Relaxed surfaces of W2As3 (C2/m)

Miller indices refer to the conventional cell with roughly a = 13.3 Å, b = 3.3 Å, c = 9.6 Å, beta = 124.8°. A slab's termination, or an adsorbate's site, needn't be the most stable one. Unless it was free, the lattice is the bulk crystal's, which may come from another functional.

A (100) slab (18 As and 12 W atoms), relaxed in r2SCAN:
30
Lattice="3.3191 0 0 0 9.6119 0 0 0 29.3031" pbc="T T F"
As 0 7.224 7.235
As 1.66 0.452 7.451
As 1.66 4.17 7.791
W 0 2.314 8.283
W 1.66 6.482 9.08
W 0 8.899 9.159
W 1.66 3.365 10.282
As 0 1.48 10.646
As 0 5.362 10.7
As 1.66 8.243 10.929
As 1.66 3.353 12.862
As 0 6.259 13.042
As 0 0.478 13.283
W 1.66 8.224 13.578
W 0 2.679 14.642
W 1.66 5.116 14.661
W 0 9.182 15.725
As 1.66 7.316 16.02
As 1.66 1.535 16.261
As 0 4.441 16.441
As 0 9.164 18.374
As 1.66 2.432 18.603
As 1.66 6.314 18.657
W 0 4.43 19.021
W 1.66 8.507 20.144
W 0 1.313 20.223
W 1.66 5.48 21.021
As 0 3.625 21.512
As 0 7.343 21.852
As 1.66 0.57 22.068

A (31-3) slab (30 As and 20 W atoms), relaxed in r2SCAN:
50
Lattice="8.3254 0 0 2.0275 9.1843 0 0 0 25.3261" pbc="T T F"
As 2.403 4.538 7.324
As 2.382 1.206 7.384
As 5.865 4.77 7.673
W 4.214 2.742 7.989
W 8.369 4.814 8.081
As 4.72 7.036 8.103
As 6.232 1.347 8.332
W 2.207 6.635 8.613
As 8.13 7.201 8.635
W 6.238 9.09 8.599
As 8.948 3.05 9.649
As 2.45 8.948 9.68
W 2.451 1.217 10.017
W 6.516 3.469 9.966
As 3.941 3.34 10.317
W 8.564 5.402 10.603
As 2.864 5.516 10.647
W 4.375 7.597 10.764
As 6.107 5.704 11.063
As 6.451 9.046 11.058
As 6.97 1.767 11.786
As 8.734 7.577 12.039
W 2.429 9.022 12.252
As 1.969 1.95 12.533
W 4.531 2.054 12.474
As 9.199 4.169 12.793
W 6.637 4.065 12.852
W 2.442 6.281 13.074
As 4.462 7.727 13.287
As 4.198 4.352 13.54
As 5.061 0.415 14.263
As 6.745 6.258 14.268
W 8.82 7.707 14.562
As 8.304 0.603 14.68
W 2.604 0.717 14.723
As 7.227 2.779 15.009
W 8.717 4.902 15.309
W 4.652 2.65 15.36
As 2.42 6.356 15.646
As 2.22 3.07 15.677
W 6.957 6.214 16.727
As 5.065 8.102 16.691
W 2.663 8.668 16.714
As 4.936 4.773 16.994
W 2.799 1.306 17.245
As 8.475 8.268 17.223
W 6.954 3.378 17.338
As 5.303 1.349 17.653
As 8.786 4.913 17.942
As 0.439 1.581 18.002

A (11-1) slab (24 As and 16 W atoms), relaxed in r2SCAN:
40
Lattice="6.8761 0 0 -0.7493 8.1159 0 0 0 27.1078" pbc="T T F"
As 5.373 2.843 7.297
As 4.003 6.902 7.959
As 1.337 4.563 8.33
W 5.84 5.149 8.488
W 4.256 1.051 8.752
As 3.995 3.598 9.226
W 1.854 6.909 9.379
As 1.942 1.204 9.502
W -0.213 2.87 9.64
As -0.487 6.726 10.304
As 5.808 0.661 10.54
As 3.205 6.007 11.17
W 5.346 4.495 11.286
W 3.443 0.344 11.597
As 0.903 3.714 11.748
As 3.642 2.844 12.234
W 1.026 6.235 12.408
W 6.078 2.114 12.706
As 1.282 0.562 12.838
As 5.613 5.946 13.503
As 4.238 8.028 13.605
As 2.441 5.296 14.27
W 4.521 3.744 14.402
W 1.949 7.739 14.7
As 0.082 3.014 14.874
As 2.821 2.144 15.36
W 0.281 5.514 15.51
W 5.253 1.363 15.822
As -0.231 7.967 15.937
As 4.792 5.197 16.568
As 3.461 7.248 16.804
W 3.937 2.988 17.468
As 1.781 4.654 17.606
W 1.12 7.065 17.729
As 6.605 2.26 17.882
W 6.344 4.807 18.356
W 4.76 0.709 18.62
As 2.387 1.295 18.777
As 5.847 7.072 19.149
As 5.227 3.015 19.811

A (51-2) slab (30 As and 20 W atoms), relaxed in r2SCAN:
50
Lattice="8.1505 0 0 2.6596 10.3104 0 0 0 24.0306" pbc="T T F"
As 5.735 4.632 7.128
As 7.75 6.139 7.074
As 2.276 3.343 7.214
As 3.868 0.289 7.837
W 8.11 3.745 8.033
W 5.192 6.828 8.034
As 3.722 8.928 8.03
W 1.419 1.215 8.107
As 7.168 1.501 8.287
W 7.263 8.282 8.283
As 9.576 8.572 9.311
As 3.146 5.892 9.463
W 5.425 0.434 9.922
W 2.057 3.681 9.853
W 5.567 9.337 9.94
As 4.522 2.782 9.97
W 8.823 6.21 10.013
As 6.293 6.866 10.183
As 7.717 3.963 10.394
As 1.476 1.138 10.501
As 7.409 0.756 11.582
As 3.8 8.312 11.573
W 3.609 1.431 11.967
W 2.738 6.059 12.012
W 9.511 8.599 12.019
As 7.092 9.404 11.951
W 5.98 2.917 12.064
As 5.156 5.254 12.079
As 2.18 3.592 12.449
As 8.449 6.346 12.458
As 8.113 3.209 13.53
As 1.873 0.384 13.637
As 5.956 7.791 13.847
W 3.426 8.448 14.017
As 5.068 1.566 14.061
W 4.165 3.913 14.108
W 6.682 5.321 14.09
W 7.532 0.666 14.178
As 9.103 8.766 14.568
As 2.673 6.086 14.719
As 2.421 2.846 15.744
W 4.986 6.376 15.748
W 8.17 3.132 15.924
W 1.48 0.602 15.997
As 8.527 5.73 16.001
W 7.057 7.83 15.997
As 5.722 4.059 16.193
As 7.314 1.005 16.816
As 6.514 10.026 16.903
As 4.499 8.519 16.957

A (310) slab (30 As and 20 W atoms), relaxed in r2SCAN:
50
Lattice="8.3254 0 0 -3.9269 8.5465 0 0 0 27.6385" pbc="T T F"
As 0.463 5.994 7.433
As 2.661 3.619 7.902
As 6.135 3.873 8.182
W 0.198 3.505 8.574
W 0.432 7.872 9.068
W 2.098 5.732 9.284
As 3.883 1.856 9.426
As 0.547 1.325 9.465
W 6.428 1.841 9.687
As -1.679 6.829 9.822
As 2.59 7.909 10.374
As 4.053 4.914 10.711
As 0.774 4.309 10.767
W -1.843 4.411 10.775
W 2.333 0.41 11.182
W 0.394 6.808 11.419
As 6.948 2.235 12.027
W 4.493 2.766 11.958
As 1.953 2.727 12.195
As -3.601 7.858 12.24
As 4.347 0.348 12.833
As -1.189 5.391 13.03
W 4.581 5.431 13.169
As 2.13 5.956 13.247
W 0.397 1.351 13.739
W -1.609 7.843 13.9
As 4.983 3.238 14.391
W 2.531 3.763 14.47
As -0.023 3.802 14.608
As 6.693 0.299 14.805
As 2.388 1.336 15.398
As 5.16 6.466 15.443
As 0.165 6.958 15.611
W 2.62 6.428 15.68
W 6.718 2.385 16.219
W 0.381 0.237 16.456
As 3.06 4.28 16.927
W 0.631 4.782 16.864
As -1.987 4.884 16.871
As 4.523 1.285 17.264
As 0.467 2.364 17.816
W 0.685 7.353 17.951
As 3.23 7.338 18.212
As -1.759 7.868 18.174
W 5.015 3.461 18.355
W 6.681 1.322 18.57
W -1.41 5.688 19.064
As 0.978 5.32 19.457
As 4.452 5.575 19.736
As 6.65 3.199 20.206

A (51-3) slab (36 As and 24 W atoms), relaxed in r2SCAN:
60
Lattice="8.1505 0 0 -0.7194 10.6236 0 0 0 26.9054" pbc="T T F"
As 2.564 6.761 7.218
As 5.483 3.145 7.328
W 3.993 4.96 8.038
As 0.453 1.225 8.2
W 6.151 0.993 8.387
As 5.025 9.181 8.366
As -0.413 7.019 8.876
W 7.38 9.545 8.919
W 1.567 5.49 9.245
As 2.783 3.311 9.314
As 1.81 9.419 9.333
As 5.534 5.965 9.642
W 3.33 7.422 9.658
W 5.406 3.384 10.13
As 7.871 3.892 10.309
As 4.923 0.938 10.474
W 7.459 1.421 10.621
W 0.812 7.907 11.178
As 6.84 9.425 11.256
As 1.781 1.374 11.408
As 2.296 5.898 11.54
As 4.631 8.422 11.738
W 2.557 10.012 11.745
W 4.781 5.921 12.223
As 4.34 3.433 12.379
As 7.241 6.388 12.403
W 6.836 3.892 12.635
As 6.923 1.353 13.139
W 0.161 10.353 13.197
As 1.158 3.947 13.374
As 1.629 8.349 13.531
W 2.627 1.944 13.708
As 4.734 0.32 13.767
W 4.102 8.404 14.27
As 3.697 5.909 14.502
As 6.598 8.863 14.526
W 6.157 6.375 14.682
W 0.231 2.284 15.16
As 6.307 3.875 15.167
As 0.492 6.398 15.366
As 1.726 0.299 15.498
As 4.098 2.872 15.65
W 1.976 4.39 15.727
W 4.199 0.251 16.285
As 6.734 0.734 16.431
As 3.067 8.405 16.597
W 5.532 8.913 16.776
W 7.608 4.874 17.247
As 5.404 6.331 17.263
As 0.978 2.877 17.572
As 0.004 8.985 17.592
W 1.221 6.806 17.661
W 3.558 2.751 17.986
As 3.201 5.278 18.03
W 5.507 0.68 18.519
As 5.913 3.115 18.54
As 3.055 0.448 18.705
W 6.945 7.337 18.868
As 5.455 9.151 19.577
As 0.224 5.535 19.688

A (311) slab (30 As and 20 W atoms), relaxed in r2SCAN:
50
Lattice="8.3254 0 0 2.4137 9.8782 0 0 0 27.1943" pbc="T T F"
As 1.104 3.46 7.826
As 8.753 7.049 8.194
As 5.728 1.801 9.065
As 2.777 4.759 9.174
W 8.156 1.937 9.336
As 6.111 5.314 9.365
W 8.908 9.225 9.442
As 3.142 9.582 9.631
W 8.477 4.795 9.816
W 2.142 7.264 9.964
As 6.633 8.508 10.286
W 6.428 3.398 11.152
As 3.839 3.45 11.168
W 4.359 0.925 11.268
As 8.949 2.891 11.383
As 4.059 6.796 11.648
W 6.513 6.269 11.685
As 9.138 6.127 11.771
W 8.705 8.628 11.88
As 2.248 0.121 12.36
As 6.39 1.173 12.663
W 2.388 2.475 13.237
W 4.546 4.922 13.272
As 6.958 4.407 13.41
As 2.024 4.992 13.544
As 7.074 7.81 13.65
As 2.14 8.395 13.784
W 4.551 7.88 13.922
W 4.296 0.448 13.957
As 8.62 1.75 14.531
As 4.436 2.803 14.834
W 8.718 4.173 15.314
As 8.285 6.674 15.423
As 5.038 6.006 15.546
W 2.585 6.533 15.509
As 6.061 0.032 15.812
W 2.326 1.998 15.926
W 2.669 9.404 16.043
As 5.259 9.351 16.027
As 2.465 4.293 16.908
W 6.956 5.538 17.23
W 8.946 8.007 17.378
As 5.956 3.22 17.564
W 8.515 3.576 17.753
As 2.987 7.487 17.829
W 6.854 0.986 17.859
As 6.321 8.043 18.02
As 0.956 1.122 18.129
As 8.67 5.753 19
As 7.994 9.342 19.368

A (20-3) slab (24 As and 16 W atoms), relaxed in r2SCAN:
40
Lattice="3.3191 0 0 -1.6595 16.535 0 0 0 26.7644" pbc="T T F"
As 0 7.029 7.239
As 0 11.976 7.749
As 1.66 1.248 7.874
W 0 9.339 8.162
W 1.66 13.698 8.469
W 0 2.824 9.091
W 1.66 7.402 9.146
As 0 15.542 9.068
As 1.66 4.71 9.224
As 1.66 9.921 9.913
As 1.66 12.557 10.62
As 0 1.203 10.995
As 0 7.007 11.161
W 1.66 15.135 11.2
W 1.66 3.07 11.355
W 1.66 8.703 12.185
As 0 4.798 12.331
W 0 13.136 12.43
As 0 10.547 12.696
As 0 15.643 13.019
As 1.66 1.948 13.746
As 1.66 7.044 14.068
W 1.66 4.455 14.334
As 1.66 12.793 14.434
W 0 8.888 14.579
W 0 14.521 15.41
W 0 2.457 15.564
As 1.66 10.584 15.604
As 1.66 16.389 15.769
As 0 5.034 16.144
As 0 7.671 16.851
As 0 12.881 17.54
W 0 10.19 17.619
As 1.66 2.049 17.696
W 1.66 14.767 17.674
W 0 3.893 18.296
W 1.66 8.252 18.603
As 0 16.343 18.891
As 1.66 5.615 19.015
As 1.66 10.562 19.525

A (001) slab (12 As and 8 W atoms), relaxed in r2SCAN:
20
Lattice="3.3191 0 0 -1.6595 6.6728 0 0 0 28.5121" pbc="T T F"
As 0 0.487 7.255
W 0 5.24 7.593
As 1.66 3.395 7.829
W 1.66 1.144 9.291
As 0 5.32 10.02
As 0 2.502 10.625
W 0 0.009 11.329
As 1.66 4.511 12.795
As 1.66 0.706 13.232
W 0 2.663 13.245
W 1.66 4.009 15.267
As 0 5.967 15.28
As 0 2.162 15.717
W 1.66 6.663 17.183
As 1.66 4.171 17.887
As 1.66 1.353 18.492
W 0 5.528 19.221
As 0 3.278 20.683
W 1.66 1.433 20.919
As 1.66 6.186 21.257

A (510) slab (36 As and 24 W atoms), relaxed in r2SCAN:
60
Lattice="9.6119 0 0 -3.8098 9.943 0 0 0 27.0875" pbc="T T F"
As 5.512 6.229 7.496
As 2.364 7.806 7.841
As 4.389 3.423 8.663
W 3.164 5.685 8.784
As -0.476 9.111 8.806
W -2.415 7.469 8.887
As 5.352 9.064 9.284
As 6.208 0.711 9.612
W 0.718 6.995 9.626
W 6.027 5.131 9.667
As 1.413 4.594 9.981
W 3.058 8.347 10.378
W 1.49 0.221 10.478
As 3.405 1.994 10.639
As -1.409 5.899 10.576
As -0.434 1.764 10.959
As 4.155 6.023 10.956
W 0.702 9.655 11.212
W 6.233 7.575 11.268
As 6.228 3.432 11.572
As 1.351 7.292 11.937
W 6.917 1.074 12.081
W 1.438 3.01 12.118
As -1.477 8.793 12.402
As 4.238 8.735 12.574
As 3.307 4.63 12.786
As -0.455 4.494 12.884
W 0.443 0.423 13.002
W 4.491 2.398 13.06
As 6.261 6.125 13.474
As 5.168 0.055 13.614
W 6.939 3.781 14.027
W 1.374 5.757 14.086
As 2.273 1.685 14.203
As 8.122 1.549 14.301
As 3.382 7.387 14.513
As -0.515 7.329 14.686
W 0.379 3.169 14.97
W 4.512 5.106 15.007
As -3.344 8.83 15.151
As 5.202 2.748 15.516
W 1.387 8.547 15.819
W 6.918 6.468 15.876
As 7.274 0.156 16.132
As 2.251 4.415 16.128
As -1.587 4.185 16.448
As 3.227 0.281 16.512
W 0.328 5.958 16.609
W 4.562 7.775 16.71
As 0.405 1.586 17.106
W 5.403 1.048 17.42
As 5.221 5.468 17.476
W -2.71 9.127 17.462
As 2.268 7.058 17.803
W 0.423 8.653 18.201
W 8.265 0.494 18.304
As -1.516 7.011 18.281
As 7.041 2.757 18.425
As 5.256 8.316 19.246
As 2.108 9.893 19.591

A (10-1) slab (18 As and 12 W atoms), relaxed in r2SCAN with the first 12 atoms held:
30
Lattice="3.3191 0 0 0 11.1362 0 0 0 28.4192" pbc="T T F"
As 0 2.595 11.592
As 1.66 10.638 12.098
As 1.66 8.195 12.58
As 0 5.102 13.086
W 0 0.874 13.519
W 0 7.336 14.418
As 1.66 2.505 14.496
As 0 9.9 14.91
W 1.66 5.069 14.989
W 1.66 0.395 15.887
As 1.66 7.303 16.321
As 0 4.21 16.827
As 0 5.895 7.34
As 0 3.412 7.881
As 1.66 0.405 8.324
W 1.66 7.18 8.823
As 0 8.945 9.562
W 1.66 2.613 9.715
As 1.66 5.163 10.207
W 0 0.354 10.267
W 0 6.845 11.146
As 0 1.776 17.321
As 1.66 9.714 17.682
W 1.66 5.53 18.41
W 1.66 0.798 19.111
As 0 7.311 19.438
W 0 9.826 19.514
As 1.66 3.215 20.02
W 0 5.016 20.324
As 0 0.628 21.084
